Relaxed structures: Fm-3m BaF2(110) on Fm-3m PbF2(110)

1 cell of BaF2(110) on 1 of PbF2(110), with [1-10] along [1-10]; the film is strained by −4.2% and −4.2% in the plane and +4.0% along its normal. The learned potential PET-MAD placed the film on the substrate, for up to three pairs of terminations. DFT then relaxed up to 6 Å on each side of the interface, with the rest of the substrate held and the rest of the film rigid, and the same atoms of each slab alone.

The interface (9 Ba, 36 F and 9 Pb atoms), relaxed in r2SCAN+rVV10:
54
Lattice="4.1675 0 0 0 5.8937 0 0 0 50.4" pbc="T T F"
Pb 4.15 5.891 6.713
F 2.086 1.389 6.777
F 2.084 4.497 6.755
F 4.167 1.4 8.617
Pb 2.08 2.947 8.593
F 4.164 4.49 8.612
F 2.083 1.457 10.83
F 2.087 4.429 10.823
Pb 4.163 5.891 10.838
F 0 1.473 12.895
Pb 2.084 2.947 12.895
F 0 4.42 12.895
Pb 0 0 14.979
F 2.084 1.473 14.979
F 2.084 4.42 14.979
F 0 1.473 17.063
Pb 2.084 2.947 17.063
F 0 4.42 17.063
F 2.086 1.474 19.145
F 2.086 4.418 19.147
Pb 0.002 5.893 19.151
F 0.004 1.474 21.244
Pb 2.086 2.946 21.231
F 0.002 4.418 21.243
F 2.085 1.454 23.291
F 2.087 4.438 23.292
Pb 0.002 5.893 23.319
F 0.003 1.397 25.482
Ba 2.087 2.946 25.497
F 0.003 4.494 25.481
F 2.088 1.538 27.771
F 2.088 4.353 27.771
Ba 0.004 5.892 27.766
F 0.005 1.407 30.04
Ba 2.089 2.945 30.044
F 0.005 4.484 30.04
F 2.089 1.528 32.315
F 2.091 4.361 32.316
Ba 0.006 5.892 32.316
F 0.007 1.415 34.58
Ba 2.09 2.945 34.58
F 0.005 4.475 34.579
F 2.089 1.528 36.843
F 2.091 4.361 36.844
Ba 0.006 5.892 36.843
F 0.006 1.404 39.126
Ba 2.088 2.944 39.102
F 0.005 4.485 39.126
F 2.087 1.545 41.379
F 2.089 4.344 41.379
Ba 0.003 5.891 41.436
Ba 2.089 2.942 43.547
F 0.007 1.482 43.628
F 0.005 4.399 43.618

The strained slab of Fm-3m BaF2(110) alone (9 Ba and 18 F atoms), relaxed in r2SCAN+rVV10:
27
Lattice="4.1675 0 0 0 5.8937 0 0 0 32" pbc="T T F"
F 0.01 1.482 6.951
Ba 2.092 2.942 7.032
F 0.007 4.397 6.964
Ba 0.005 5.891 9.144
F 2.09 1.544 9.201
F 2.092 4.344 9.201
F 0.01 1.404 11.455
Ba 2.091 2.945 11.478
F 0.009 4.485 11.456
F 2.092 1.528 13.737
F 2.094 4.361 13.738
Ba 0.009 5.892 13.737
F 0.011 1.415 16.002
Ba 2.093 2.945 16.001
F 0.009 4.475 16.001
F 2.092 1.528 18.265
F 2.094 4.361 18.265
Ba 0.009 5.892 18.265
F 0.01 1.404 20.548
Ba 2.091 2.944 20.524
F 0.009 4.485 20.547
F 2.091 1.545 22.801
F 2.092 4.344 22.801
Ba 0.006 5.891 22.858
F 0.01 1.482 25.049
Ba 2.092 2.942 24.969
F 0.009 4.399 25.039
